Relaxed point defects in ZnSbAlTe (Pmn21)

Each is one defect in a periodic cell, named by the atoms that it adds and removes. Nearby atoms may have rearranged, and its site needn't be the most stable one. Unless it was free, the lattice is the bulk crystal's, which may come from another functional.

One Te vacancy (Al12Sb12Te11Zn12, charge +2), relaxed in r2SCAN:
47
Lattice="0 8.6944 -6.141 0 8.6944 6.141 13.0482 0 0" pbc="T T T"
Te 2.209 9.74 -4.551
Te 6.524 9.746 -4.569
Te 10.838 9.737 -4.55
Zn 6.524 7.542 -3.06
Al 2.23 11.977 -3.059
Al 6.522 11.991 -3.127
Al 10.817 11.974 -3.057
Zn 2.177 7.543 -3.005
Zn 10.874 7.539 -3.006
Sb 4.39 3.23 -1.564
Sb 8.658 3.23 -1.566
Sb 0 3.275 -1.612
Sb 0 11.887 -1.611
Sb 4.386 11.921 -1.557
Sb 8.658 11.919 -1.559
Te 0.001 7.641 -1.501
Te 4.357 7.638 -1.497
Te 8.693 7.631 -1.5
Zn 4.374 1.183 0.016
Zn 8.672 1.183 0.015
Al 0 5.435 -0.045
Al 4.376 5.401 -0.047
Al 8.676 5.397 -0.045
Zn -0.001 9.814 -0.002
Zn 4.376 9.843 0.003
Zn 8.668 9.838 -0.003
Al 4.38 14.076 -0.04
Al 8.67 14.074 -0.041
Zn -0.001 1.611 0.329
Al 0.001 13.663 0.282
Sb 2.175 5.398 1.472
Sb 10.875 5.395 1.474
Sb 6.525 5.474 1.505
Te 2.171 9.794 1.548
Te 10.872 9.79 1.545
Sb 2.23 14.183 1.531
Sb 6.525 14.169 1.511
Sb 10.82 14.18 1.53
Te 6.524 9.74 1.568
Zn 2.646 7.544 2.76
Zn 10.403 7.542 2.76
Al 6.524 11.981 3.009
Zn 6.525 7.542 3.079
Al 2.227 11.992 3.08
Al 10.822 11.988 3.078
Te 4.376 7.644 4.679
Te 8.675 7.642 4.68

One Te vacancy (Al12Sb12Te11Zn12, charge -2), relaxed in r2SCAN:
47
Lattice="0 8.6944 -6.141 0 8.6944 6.141 13.0482 0 0" pbc="T T T"
Te 2.083 9.674 -4.678
Te 6.534 9.787 -4.576
Te 10.913 9.797 -4.646
Al 2.167 11.858 -3.19
Zn 2.227 7.56 -3.096
Zn 6.56 7.556 -3.06
Zn 10.953 7.576 -3.138
Al 6.517 12 -3.06
Al 10.946 12.021 -3.12
Sb 13.028 3.186 -1.568
Sb 8.823 3.362 -1.572
Sb 0.052 11.887 -1.563
Sb 4.317 11.916 -1.559
Sb 8.736 11.983 -1.59
Sb 4.34 3.229 -1.53
Te 0.039 7.604 -1.494
Te 4.382 7.648 -1.471
Te 8.767 7.659 -1.508
Al 0.301 14.295 -0.358
Al 8.764 14.183 -0.054
Zn 8.711 1.223 -0.007
Al 4.327 5.416 0.022
Al 13.046 5.361 0.014
Zn 8.706 9.902 -0.006
Al 4.388 14.09 0.014
Zn 4.298 1.107 0.051
Al 8.803 5.49 0.086
Zn 0.063 9.846 0.054
Zn 4.248 9.873 0.092
Sb 11.084 14.307 1.265
Sb 6.535 5.481 1.52
Sb 2.212 14.114 1.539
Sb 6.592 14.155 1.515
Sb 2.149 5.473 1.587
Te 6.519 9.805 1.592
Te 10.862 9.824 1.553
Sb 10.971 5.669 1.699
Te 2.133 9.611 1.707
Al 10.979 12.15 2.897
Al 2.161 11.917 3.029
Zn 6.427 7.566 3.101
Al 6.563 12.028 3.125
Zn 11.179 7.819 3.478
Zn 1.59 6.747 3.92
Te 8.627 7.706 4.61
Te 4.249 7.586 4.658
Zn 12.233 9.325 5.131

One Te vacancy (Al12Sb12Te11Zn12, charge -3, atomic moments summing to 0.4 μB), loosely relaxed in r2SCAN:
47
Lattice="0 8.6944 -6.141 0 8.6944 6.141 13.0482 0 0" pbc="T T T"
Te 2.117 9.731 -4.641
Te 6.547 9.792 -4.561
Te 10.975 9.789 -4.648
Al 2.154 11.913 -3.151
Zn 2.187 7.582 -3.104
Zn 10.928 7.61 -3.142
Al 6.515 12.022 -3.069
Al 10.921 11.955 -3.115
Zn 6.542 7.566 -3.031
Sb -0.001 3.11 -1.571
Sb 8.788 3.32 -1.559
Sb 4.328 11.968 -1.56
Sb 8.716 11.995 -1.582
Sb 4.318 3.276 -1.498
Te 0.015 7.564 -1.474
Te 4.35 7.652 -1.462
Te 8.747 7.661 -1.491
Sb 0.026 11.843 -1.547
Al 0.221 14.245 -0.354
Al 0.008 5.299 0.016
Zn 8.693 9.921 0.003
Al 4.377 14.147 0.007
Al 8.762 14.175 -0.021
Zn 4.316 1.125 0.052
Zn 8.773 1.203 0.052
Al 4.252 5.452 0.094
Al 8.765 5.461 0.06
Zn 0.053 9.807 0.06
Zn 4.274 9.91 0.054
Sb 11.053 14.263 1.337
Sb 6.517 5.505 1.525
Sb 2.191 14.145 1.514
Sb 6.575 14.173 1.529
Sb 10.931 5.572 1.644
Te 6.514 9.806 1.614
Te 10.84 9.798 1.55
Sb 2.077 5.569 1.696
Te 2.179 9.681 1.661
Al 10.959 12.1 2.942
Al 2.164 11.97 3.02
Al 6.535 12.04 3.137
Zn 6.454 7.563 3.161
Zn 11.179 7.656 3.412
Zn 1.345 7.039 4.05
Zn 12.905 9.068 4.524
Te 4.247 7.629 4.65
Te 8.679 7.698 4.634

One Sb vacancy (Al12Sb11Te12Zn12, charge +3), relaxed in r2SCAN:
47
Lattice="0 8.6944 -6.141 0 8.6944 6.141 13.0482 0 0" pbc="T T T"
Te 2.163 9.703 -4.59
Te 6.523 9.74 -4.564
Te 10.884 9.701 -4.591
Al 2.669 11.986 -3.461
Al 10.375 11.986 -3.461
Zn 6.525 7.523 -3.094
Al 6.519 11.973 -3.113
Zn 2.247 7.523 -3.01
Zn 10.799 7.519 -3.011
Sb -0.001 3.24 -1.594
Sb 4.358 3.238 -1.571
Sb 8.689 3.235 -1.569
Te -0.001 7.615 -1.545
Te 4.39 7.627 -1.508
Te 8.659 7.625 -1.505
Sb 4.372 11.917 -1.51
Sb 8.668 11.918 -1.514
Al 0.001 5.373 -0.064
Al 4.392 14.15 -0.067
Al 8.654 14.149 -0.068
Zn -0.001 1.207 -0.013
Zn 4.389 1.167 -0.004
Zn 8.66 1.164 0
Al 4.381 5.406 -0.047
Al 8.667 5.402 -0.045
Zn 4.403 9.785 -0.011
Zn 8.646 9.787 -0.013
Al 0 14.601 0.349
Zn 0 9.277 0.431
Sb 2.161 5.539 1.474
Sb 6.523 5.457 1.515
Sb 10.889 5.538 1.476
Sb 2.261 14.142 1.521
Sb 6.523 14.143 1.496
Sb 10.787 14.138 1.519
Te 2.243 9.76 1.582
Te 6.524 9.753 1.567
Te 10.804 9.758 1.581
Zn 6.525 7.543 3.048
Al 6.524 11.984 3.036
Zn 2.253 7.555 3.128
Zn 10.797 7.554 3.13
Al 2.182 11.985 3.076
Al 10.865 11.982 3.075
Te 0.001 7.677 4.594
Te 4.388 7.664 4.636
Te 8.661 7.664 4.637

One Sb vacancy (Al12Sb11Te12Zn12, charge -3), loosely relaxed in r2SCAN:
47
Lattice="0 8.6944 -6.141 0 8.6944 6.141 13.0482 0 0" pbc="T T T"
Te 6.518 9.727 -4.535
Te 2.173 9.843 -4.464
Te 10.878 9.837 -4.47
Zn 2.062 7.462 -3.2
Zn 10.998 7.461 -3.198
Al 6.522 11.974 -3.061
Zn 6.529 7.514 -2.93
Al 1.864 12.079 -2.517
Al 11.183 12.078 -2.515
Zn 13.042 10.594 -1.576
Sb 4.31 3.23 -1.541
Sb 8.738 3.224 -1.54
Sb 0 3.251 -1.542
Te 4.271 7.583 -1.469
Te 8.786 7.583 -1.462
Te 0.008 7.691 -1.486
Sb 4.37 11.92 -1.523
Sb 8.675 11.922 -1.522
Al 0.001 13.662 -0.753
Al 0 5.429 0.018
Al 4.333 14.065 0.048
Al 8.717 14.065 0.049
Zn 4.277 1.129 0.053
Zn 8.764 1.131 0.065
Zn 0.002 1.177 0.091
Al 4.279 5.368 0.07
Al 8.771 5.363 0.069
Zn 4.302 9.843 0.08
Zn 8.739 9.845 0.084
Sb 2.009 14.067 1.335
Sb 11.039 14.062 1.338
Sb 6.525 5.45 1.529
Te 2.078 9.789 1.487
Te 10.967 9.78 1.486
Te 6.519 9.732 1.621
Sb 6.526 14.166 1.576
Sb 2.114 5.369 1.666
Sb 10.934 5.361 1.67
Zn 2.106 7.619 3.021
Zn 10.929 7.613 3.024
Al 2.154 11.968 2.991
Al 10.895 11.959 2.99
Al 6.524 11.978 3.113
Zn 6.523 7.52 3.151
Te 4.317 7.607 4.665
Te 8.726 7.609 4.672
Te 13.043 7.672 4.671

One Sb vacancy (Al12Sb11Te12Zn12, charge +1), relaxed in r2SCAN:
47
Lattice="0 8.6944 -6.141 0 8.6944 6.141 13.0482 0 0" pbc="T T T"
Te 6.524 9.764 -4.558
Te 2.112 9.881 -4.455
Te 10.928 9.855 -4.472
Zn 2.154 7.513 -3.195
Zn 10.891 7.496 -3.189
Al 6.52 12.008 -3.123
Zn 6.523 7.534 -3.046
Al 10.947 12.125 -2.999
Al 2.039 12.155 -2.942
Sb 0 3.2 -1.566
Sb 8.716 3.245 -1.58
Sb 4.334 3.253 -1.578
Te -0.001 7.573 -1.566
Te 4.304 7.598 -1.549
Te 8.742 7.592 -1.545
Sb 4.325 11.965 -1.549
Sb 8.715 11.964 -1.549
Al 0.024 13.793 -0.475
Zn 4.377 9.823 -0.072
Zn 8.677 9.819 -0.072
Al 0.004 5.369 -0.035
Al 4.345 5.397 -0.009
Al 8.692 5.39 -0.012
Al 4.358 14.118 0.001
Al 8.7 14.119 0.001
Zn 0.006 1.14 0.05
Zn 4.315 1.215 0.058
Zn 8.73 1.208 0.055
Zn 0.002 9.256 0.403
Sb 2.071 14.102 1.349
Sb 10.995 14.093 1.338
Sb 2.145 5.521 1.528
Sb 6.523 5.504 1.52
Sb 10.902 5.516 1.521
Te 6.525 9.751 1.536
Sb 6.529 14.164 1.521
Te 2.236 9.787 1.569
Te 10.816 9.78 1.568
Al 2.153 12.047 3.033
Al 6.523 11.983 3.039
Al 10.897 12.042 3.03
Zn 2.181 7.589 3.116
Zn 6.523 7.583 3.113
Zn 10.869 7.582 3.116
Te 0.004 7.618 4.637
Te 4.343 7.674 4.682
Te 8.707 7.672 4.68

One Sb vacancy (Al12Sb11Te12Zn12, charge -1), relaxed in r2SCAN:
47
Lattice="0 8.6944 -6.141 0 8.6944 6.141 13.0482 0 0" pbc="T T T"
Te 2.215 9.635 -4.622
Te 6.548 9.722 -4.541
Te 10.99 10.037 -4.287
Zn 2.009 7.315 -3.258
Zn 10.919 7.633 -3.091
Al 6.603 11.98 -3.103
Zn 6.467 7.503 -2.956
Al 2.103 11.633 -2.829
Al 11.179 12.462 -2.548
Sb 4.277 3.223 -1.586
Sb 13.011 3.242 -1.565
Sb 4.453 11.844 -1.557
Sb 8.697 3.252 -1.534
Te 4.205 7.509 -1.488
Te 0.034 7.652 -1.494
Te 8.709 7.651 -1.473
Sb 8.731 12.006 -1.504
Zn 0.937 10.266 -0.999
Al 12.633 13.821 -0.479
Zn 4.38 1.117 -0.029
Al -0.001 5.399 0.026
Al 8.709 5.416 0.015
Zn 4.374 9.768 0.04
Al 4.257 14.023 -0.042
Al 8.61 14.158 0.044
Zn 8.818 1.234 0.147
Zn 13 1.189 0.084
Al 4.253 5.313 0.089
Zn 8.758 9.9 0.065
Sb 1.895 13.941 1.209
Te 11.013 9.891 1.425
Sb 6.512 5.469 1.523
Te 2.127 9.694 1.484
Sb 6.411 14.166 1.543
Sb 10.825 14.2 1.506
Sb 10.881 5.539 1.577
Te 6.55 9.735 1.597
Sb 2.07 5.225 1.719
Zn 10.884 7.75 2.975
Al 2.1 11.927 2.964
Al 10.838 11.991 3.014
Zn 2.074 7.467 3.078
Zn 6.559 7.542 3.138
Al 6.497 11.979 3.079
Te 4.318 7.586 4.617
Te 8.74 7.71 4.699
Te 12.966 7.656 4.661

One Sb vacancy (Al12Sb11Te12Zn12, charge +2, atomic moments summing to 0.2 μB), relaxed in r2SCAN:
47
Lattice="0 8.6944 -6.141 0 8.6944 6.141 13.0482 0 0" pbc="T T T"
Te 6.523 9.748 -4.567
Te 2.155 9.757 -4.567
Te 10.887 9.756 -4.565
Al 2.404 12.025 -3.259
Al 10.659 12.022 -3.246
Zn 2.218 7.531 -3.077
Zn 6.524 7.532 -3.077
Zn 10.815 7.533 -3.07
Al 6.526 11.982 -3.122
Sb -0.001 3.24 -1.583
Sb 4.35 3.24 -1.571
Sb 8.696 3.236 -1.572
Te 13.043 7.616 -1.563
Te 4.359 7.616 -1.519
Te 8.682 7.616 -1.507
Sb 4.367 11.93 -1.529
Sb 8.684 11.932 -1.532
Al -0.001 5.391 -0.055
Zn 4.368 1.175 0.009
Zn 8.68 1.173 0.01
Zn 13.045 1.19 0.006
Al 4.367 5.398 -0.03
Al 8.681 5.392 -0.028
Zn 4.393 9.804 -0.027
Zn 8.657 9.81 -0.026
Al 4.372 14.128 -0.038
Al 8.67 14.128 -0.039
Al 13.04 14.242 0.025
Zn 0.002 9.313 0.395
Sb 2.156 5.535 1.489
Sb 6.524 5.468 1.514
Sb 10.892 5.525 1.493
Sb 2.19 14.142 1.472
Sb 10.848 14.142 1.478
Sb 6.521 14.153 1.504
Te 2.238 9.773 1.578
Te 6.523 9.75 1.563
Te 10.812 9.771 1.576
Al 6.523 11.986 3.037
Zn 6.528 7.547 3.071
Zn 2.223 7.563 3.123
Zn 10.835 7.56 3.119
Al 2.174 12.012 3.06
Al 10.872 12.008 3.06
Te 0.004 7.674 4.615
Te 4.373 7.654 4.649
Te 8.684 7.654 4.649

One Sb vacancy (Al12Sb11Te12Zn12, charge -2, atomic moments summing to 0.4 μB), loosely relaxed in r2SCAN:
47
Lattice="0 8.6944 -6.141 0 8.6944 6.141 13.0482 0 0" pbc="T T T"
Te 2.235 9.662 -4.629
Te 6.555 9.71 -4.529
Te 10.915 9.915 -4.399
Zn 2.025 7.367 -3.197
Zn 10.947 7.579 -3.096
Al 6.603 11.959 -3.066
Zn 6.517 7.496 -2.939
Al 2.173 11.756 -2.925
Al 11.254 12.265 -2.431
Sb 4.299 3.221 -1.562
Zn 0.223 10.812 -1.636
Sb 8.706 3.225 -1.519
Sb 13.032 3.269 -1.54
Te 4.252 7.539 -1.489
Te 0.022 7.767 -1.479
Sb 4.443 11.849 -1.531
Sb 8.74 11.955 -1.491
Te 8.749 7.599 -1.428
Al 12.727 13.839 -0.437
Zn 4.394 1.101 -0.025
Al 0.012 5.462 0.004
Al 4.269 14.028 -0.002
Zn 8.799 1.153 0.096
Zn 12.995 1.189 0.076
Al 4.3 5.344 0.063
Al 8.771 5.36 0.08
Zn 4.294 9.777 0.08
Zn 8.731 9.863 0.096
Al 8.637 14.105 0.059
Sb 1.939 13.979 1.298
Sb 6.536 5.435 1.538
Te 2.065 9.728 1.485
Te 10.968 9.834 1.481
Sb 10.853 14.155 1.514
Te 6.513 9.722 1.617
Sb 6.443 14.153 1.564
Sb 2.128 5.325 1.655
Sb 10.954 5.424 1.668
Zn 2.111 7.563 3.048
Zn 10.898 7.676 3.005
Al 2.125 11.9 2.989
Al 10.856 11.959 3.038
Zn 6.551 7.512 3.138
Al 6.51 11.968 3.1
Te 4.334 7.568 4.635
Te 8.73 7.639 4.686
Te 13.006 7.666 4.669

One Sb vacancy (Al12Sb11Te12Zn12, charge -4, atomic moments summing to 0.4 μB), loosely relaxed in r2SCAN:
47
Lattice="0 8.6944 -6.141 0 8.6944 6.141 13.0482 0 0" pbc="T T T"
Te 2.142 9.832 -4.472
Te 6.521 9.755 -4.544
Te 10.908 9.839 -4.475
Zn 2.061 7.467 -3.19
Zn 11.003 7.478 -3.188
Zn 6.525 7.526 -2.991
Al 6.52 11.982 -2.999
Al 1.615 12.077 -2.566
Al 11.419 12.085 -2.568
Sb 4.252 11.932 -1.6
Sb 8.785 11.938 -1.596
Sb 4.319 3.23 -1.537
Sb 8.732 3.232 -1.535
Sb 13.047 3.23 -1.542
Te 4.291 7.604 -1.492
Te 8.764 7.607 -1.494
Te 0.009 7.708 -1.478
Zn 13.03 10.701 -1.09
Al 13.045 13.479 -0.684
Zn 0.002 1.114 0.042
Al 0.003 5.451 -0.025
Zn 4.292 9.888 0.043
Zn 8.752 9.891 0.044
Al 4.311 14.035 0.026
Al 8.738 14.041 0.03
Zn 4.262 1.133 0.069
Zn 8.782 1.135 0.073
Al 4.284 5.391 0.054
Al 8.767 5.394 0.051
Sb 2.014 14.068 1.361
Sb 11.035 14.076 1.365
Sb 6.527 5.439 1.53
Te 2.097 9.776 1.51
Te 10.953 9.775 1.505
Sb 6.524 14.148 1.539
Sb 2.119 5.372 1.619
Sb 10.933 5.376 1.616
Te 6.521 9.747 1.597
Zn 2.1 7.589 3.026
Zn 10.945 7.591 3.028
Al 2.157 11.967 3.001
Al 10.891 11.969 2.997
Zn 6.522 7.52 3.137
Al 6.525 11.979 3.105
Te 4.321 7.605 4.671
Te 8.725 7.609 4.672
Te 13.047 7.588 4.682

One Zn vacancy (Al12Sb12Te12Zn11, charge -2), relaxed in r2SCAN:
47
Lattice="0 8.6944 -6.141 0 8.6944 6.141 13.0482 0 0" pbc="T T T"
Te 2.098 9.758 -4.626
Te 6.524 9.763 -4.58
Te 10.953 9.764 -4.628
Zn 2.183 7.609 -3.116
Zn 6.525 7.551 -3.061
Zn 10.876 7.613 -3.12
Al 2.173 11.921 -3.137
Al 10.875 11.924 -3.135
Al 6.525 11.981 -3.077
Sb 4.32 3.239 -1.579
Sb 8.725 3.24 -1.578
Sb 0 11.935 -1.578
Sb 4.335 11.947 -1.567
Sb 8.712 11.946 -1.564
Sb 13.045 3.041 -1.455
Te 0.004 7.626 -1.51
Te 4.349 7.637 -1.494
Te 8.704 7.637 -1.498
Al -0.001 5.32 -0.119
Al 0.001 14.157 -0.103
Al 4.331 5.398 -0.017
Al 8.717 5.399 -0.018
Zn 0 9.849 -0.001
Zn 4.331 9.865 0.015
Zn 8.719 9.862 0.014
Al 4.332 14.117 -0.018
Al 8.719 14.118 -0.018
Zn 4.281 1.181 0.069
Zn 8.766 1.183 0.071
Sb 2.147 5.442 1.493
Sb 10.901 5.444 1.494
Sb 6.524 5.455 1.505
Sb 2.152 14.168 1.497
Sb 6.525 14.159 1.503
Sb 10.898 14.168 1.498
Te 2.17 9.753 1.579
Te 6.525 9.76 1.574
Te 10.878 9.755 1.58
Zn 2.074 7.498 3.098
Zn 6.525 7.531 3.097
Zn 10.976 7.499 3.101
Al 2.073 12.016 3.076
Al 6.524 11.997 3.071
Al 10.971 12.017 3.075
Te 4.332 7.648 4.636
Te 8.719 7.65 4.637
Te 0.003 7.734 4.704

One Zn vacancy (Al12Sb12Te12Zn11, charge -1, atomic moments summing to 0.5 μB), relaxed in r2SCAN:
47
Lattice="0 8.6944 -6.141 0 8.6944 6.141 13.0482 0 0" pbc="T T T"
Te 2.065 9.787 -4.67
Te 10.983 9.794 -4.673
Te 6.523 9.754 -4.566
Zn 6.524 7.544 -3.062
Zn 2.172 7.63 -3.139
Zn 10.875 7.637 -3.144
Al 2.183 11.909 -3.125
Al 10.868 11.914 -3.124
Al 6.526 11.983 -3.081
Sb 13.046 3.318 -1.649
Sb 0.002 11.942 -1.585
Sb 4.343 11.932 -1.56
Sb 8.708 11.934 -1.56
Sb 4.364 3.217 -1.538
Sb 8.682 3.217 -1.541
Te -0.001 7.636 -1.522
Te 4.339 7.641 -1.517
Te 8.712 7.643 -1.518
Al 0.003 14.149 -0.096
Al 0.002 5.425 0.003
Al 4.338 5.416 -0.027
Al 8.713 5.417 -0.03
Zn 4.352 9.847 0.013
Zn 8.694 9.849 0.013
Zn 13.047 9.865 -0.009
Al 4.338 14.097 -0.011
Al 8.712 14.098 -0.01
Zn 4.293 1.145 0.093
Zn 8.754 1.147 0.093
Sb 2.182 5.442 1.528
Sb 10.868 5.444 1.525
Sb 6.526 5.46 1.501
Sb 2.145 14.16 1.517
Sb 6.524 14.152 1.509
Sb 10.907 14.163 1.515
Te 2.174 9.715 1.564
Te 6.523 9.737 1.589
Te 10.872 9.717 1.563
Al 2.228 11.947 3.026
Al 10.82 11.95 3.023
Zn 2.086 7.496 3.132
Zn 6.527 7.512 3.12
Zn 10.967 7.498 3.131
Al 6.523 11.983 3.055
Te 4.334 7.633 4.658
Te 8.719 7.636 4.659
Te 0.002 7.746 4.716

One Al vacancy (Al11Sb12Te12Zn12, charge -3), relaxed in r2SCAN:
47
Lattice="0 8.6944 -6.141 0 8.6944 6.141 13.0482 0 0" pbc="T T T"
Te 2.155 9.788 -4.574
Te 10.89 9.79 -4.574
Te 6.521 9.756 -4.543
Al 10.87 12.105 -3.152
Al 6.521 12.01 -3.065
Al 2.174 12.101 -3.15
Zn 6.521 7.523 -3.001
Zn 2.047 7.58 -3.037
Zn 10.992 7.581 -3.042
Sb 4.31 3.266 -1.566
Sb 8.736 3.27 -1.565
Sb 4.329 11.92 -1.551
Sb 8.714 11.923 -1.555
Sb 13.045 11.946 -1.58
Te 4.319 7.599 -1.486
Te 8.723 7.603 -1.488
Sb -0.001 3.497 -1.43
Te 13.042 7.534 -1.436
Zn -0.001 1.267 -0.13
Zn 13.043 9.783 -0.111
Zn 4.322 1.187 0.021
Zn 8.721 1.19 0.022
Zn 4.314 9.825 0.021
Zn 8.724 9.828 0.019
Al -0.001 14.108 -0.033
Al 4.327 14.094 -0.001
Al 8.717 14.096 -0.003
Al 4.23 5.387 0.101
Al 8.817 5.393 0.1
Sb 1.909 5.435 1.341
Sb 11.137 5.443 1.341
Sb 6.523 5.451 1.479
Sb 2.161 14.147 1.54
Sb 6.522 14.149 1.522
Sb 10.882 14.148 1.536
Te 2.152 9.715 1.572
Te 6.52 9.746 1.593
Te 10.886 9.719 1.57
Zn 2.182 7.376 3.019
Zn 10.862 7.385 3.017
Zn 6.524 7.498 3.098
Al 2.05 11.938 3.089
Al 10.995 11.942 3.089
Al 6.523 11.983 3.097
Te -0.001 7.639 4.636
Te 4.346 7.637 4.663
Te 8.7 7.641 4.664

One Al vacancy (Al11Sb12Te12Zn12, charge -2, atomic moments summing to 0.5 μB), relaxed in r2SCAN:
47
Lattice="0 8.6944 -6.141 0 8.6944 6.141 13.0482 0 0" pbc="T T T"
Te 2.162 9.733 -4.567
Te 6.522 9.743 -4.565
Te 10.88 9.752 -4.552
Al 10.858 12.068 -3.153
Al 2.142 12.015 -3.144
Al 6.515 11.988 -3.074
Zn 6.53 7.534 -3.01
Zn 2.054 7.556 -3.001
Zn 10.992 7.56 -2.998
Sb 4.353 3.232 -1.57
Sb 8.709 3.262 -1.551
Sb 4.316 11.941 -1.571
Sb 8.707 11.932 -1.56
Sb 13.025 11.954 -1.581
Te 4.334 7.626 -1.49
Te 8.723 7.627 -1.477
Sb 0.041 3.426 -1.379
Te 0.009 7.554 -1.39
Zn 13.045 1.204 -0.056
Zn 13.036 9.814 -0.093
Zn 4.32 1.146 0.009
Zn 8.726 1.165 0.015
Al 4.317 5.386 0.008
Zn 4.309 9.849 0.019
Zn 8.747 9.853 0.029
Al 4.324 14.099 -0.005
Al 8.715 14.096 -0.005
Al 13.047 14.111 -0.03
Al 8.76 5.405 0.059
Sb 2.042 5.385 1.343
Sb 11.051 5.42 1.341
Sb 6.519 5.452 1.509
Sb 2.158 14.164 1.534
Sb 6.523 14.163 1.514
Sb 10.887 14.17 1.537
Te 2.136 9.772 1.581
Te 6.525 9.752 1.566
Te 10.91 9.783 1.61
Zn 2.106 7.45 2.976
Zn 10.862 7.418 2.984
Zn 6.52 7.522 3.09
Al 2.11 11.992 3.109
Al 6.535 11.982 3.06
Al 10.96 12.016 3.135
Te 4.304 7.609 4.608
Te 8.704 7.624 4.641
Te 13.027 7.637 4.624

One interstitial Te atom (Al12Sb12Te13Zn12, charge -2), loosely relaxed in r2SCAN:
49
Lattice="0 8.6944 -6.141 0 8.6944 6.141 13.0482 0 0" pbc="T T T"
Te 6.442 9.818 -4.696
Te 10.828 9.626 -4.606
Te 2.109 9.656 -4.59
Zn 6.255 7.481 -3.43
Al 2.192 11.934 -3.2
Al 6.557 12.032 -3.191
Zn 2.048 7.402 -3.066
Zn 10.722 7.487 -3.081
Al 10.934 11.658 -2.952
Te 8.346 7.615 -1.903
Sb 4.089 3.235 -1.706
Sb 4.374 11.874 -1.684
Te 4.302 7.575 -1.62
Sb 0.118 11.888 -1.585
Sb 8.672 11.9 -1.579
Sb 8.641 3.468 -1.451
Te 12.956 7.561 -1.488
Sb 13.026 3.494 -1.23
Zn 8.412 9.764 -0.183
Zn 4.253 1.251 -0.055
Al 4.361 5.357 -0.118
Zn 0.372 9.782 -0.142
Zn 4.573 9.789 -0.129
Al 4.222 13.964 -0.065
Al 12.999 14.086 -0.063
Zn 12.988 1.202 -0.008
Zn 8.674 1.273 -0.046
Al 8.632 14.056 -0.009
Al 8.875 5.865 0.144
Al 0.006 5.558 0.32
Te 10.086 8.235 0.97
Sb 6.547 5.512 1.426
Sb 6.397 13.983 1.399
Te 2.527 9.59 1.454
Sb 2.07 14.016 1.499
Sb 10.821 14.147 1.475
Sb 2.311 5.504 1.575
Te 6.515 9.762 1.652
Sb 10.898 5.091 1.764
Te 12.336 10.421 2.116
Al 1.648 11.746 2.882
Zn 2.233 7.549 3.146
Zn 6.445 7.503 3.095
Al 6.438 11.987 3.155
Zn 10.748 7.223 3.266
Al 10.887 12.211 3.274
Te 13.021 7.631 4.626
Te 4.331 7.595 4.749
Te 8.584 7.624 4.735

One interstitial Te atom (Al12Sb12Te13Zn12, charge -1, atomic moments summing to 0.5 μB), loosely relaxed in r2SCAN:
49
Lattice="0 8.6944 -6.141 0 8.6944 6.141 13.0482 0 0" pbc="T T T"
Te 10.836 9.62 -4.614
Te 2.107 9.689 -4.597
Te 6.465 9.771 -4.638
Zn 6.311 7.461 -3.313
Al 2.166 11.959 -3.188
Al 6.515 12.01 -3.169
Zn 2.067 7.453 -3.07
Zn 10.772 7.493 -3.05
Al 10.883 11.716 -3.037
Te 8.425 7.559 -1.795
Sb 4.334 11.885 -1.662
Sb 4.249 3.235 -1.586
Te 4.291 7.609 -1.586
Sb 0.048 11.929 -1.619
Sb 8.657 11.916 -1.601
Sb 8.639 3.329 -1.504
Te 12.991 7.622 -1.486
Sb 0.02 3.414 -1.379
Zn 8.409 9.813 -0.161
Al 4.355 5.414 -0.072
Zn 4.482 9.819 -0.082
Zn 0.316 9.888 -0.099
Al 4.248 14.008 -0.083
Zn 4.28 1.183 0
Zn 8.666 1.192 -0.015
Zn 12.996 1.176 -0.036
Al 8.769 5.588 0.022
Al 8.624 14.052 -0.008
Al 13.002 14.067 -0.033
Al 0.038 5.517 0.175
Te 10.161 8.377 0.971
Sb 6.403 14.016 1.418
Sb 6.529 5.494 1.456
Te 2.435 9.684 1.535
Sb 2.112 14.074 1.49
Sb 10.815 14.173 1.472
Sb 10.893 5.13 1.611
Sb 2.265 5.516 1.559
Te 6.479 9.75 1.622
Te 12.081 10.25 2.147
Al 2.035 11.897 3.02
Zn 6.463 7.514 3.083
Zn 2.176 7.555 3.145
Al 6.466 11.971 3.095
Zn 10.726 7.167 3.235
Al 10.866 12.219 3.218
Te 12.996 7.593 4.645
Te 4.324 7.613 4.7
Te 8.587 7.6 4.713

One interstitial Sb atom (Al12Sb13Te12Zn12, charge +1), loosely relaxed in r2SCAN:
49
Lattice="0 8.6944 -6.141 0 8.6944 6.141 13.0482 0 0" pbc="T T T"
Zn 0.112 9.753 -5.004
Te 6.549 9.751 -4.606
Te 10.712 9.74 -4.366
Te 2.57 9.766 -4.065
Zn 6.554 7.574 -3.053
Al 6.548 11.967 -3.109
Zn 10.838 7.459 -2.962
Al 10.842 12.031 -3.006
Zn 2.254 7.391 -2.883
Al 2.261 12.128 -2.932
Sb 12.997 3.481 -1.943
Sb 4.319 3.219 -1.649
Sb 8.666 3.206 -1.63
Te 0.007 7.572 -1.48
Te 8.683 7.605 -1.466
Sb 0.007 11.96 -1.54
Sb 4.448 12.033 -1.497
Sb 8.672 11.957 -1.533
Te 4.442 7.582 -1.434
Zn 8.698 1.148 -0.051
Al 4.446 5.326 -0.063
Al 8.66 5.344 -0.081
Zn 4.392 9.872 -0.067
Al 8.656 14.146 -0.056
Zn 4.299 1.16 -0.026
Al 0.009 5.343 -0.006
Zn 0.019 9.828 -0.046
Zn 8.691 9.847 -0.033
Al 13.044 14.134 -0.015
Al 4.457 14.215 -0.043
Sb 2.251 5.354 1.395
Sb 10.829 5.353 1.42
Te 2.217 9.765 1.437
Sb 10.834 14.224 1.445
Sb 2.24 14.299 1.386
Sb 6.557 5.422 1.509
Te 6.535 9.748 1.508
Te 10.867 9.736 1.471
Sb 6.555 14.201 1.543
Al 2.227 12.085 2.825
Zn 2.276 7.484 2.854
Zn 10.646 7.497 2.86
Al 10.727 11.99 2.866
Zn 6.522 7.553 3
Al 6.5 11.961 2.981
Te 12.946 7.327 4.202
Te 4.363 7.663 4.546
Te 8.664 7.648 4.583
Sb 1.083 9.745 4.996
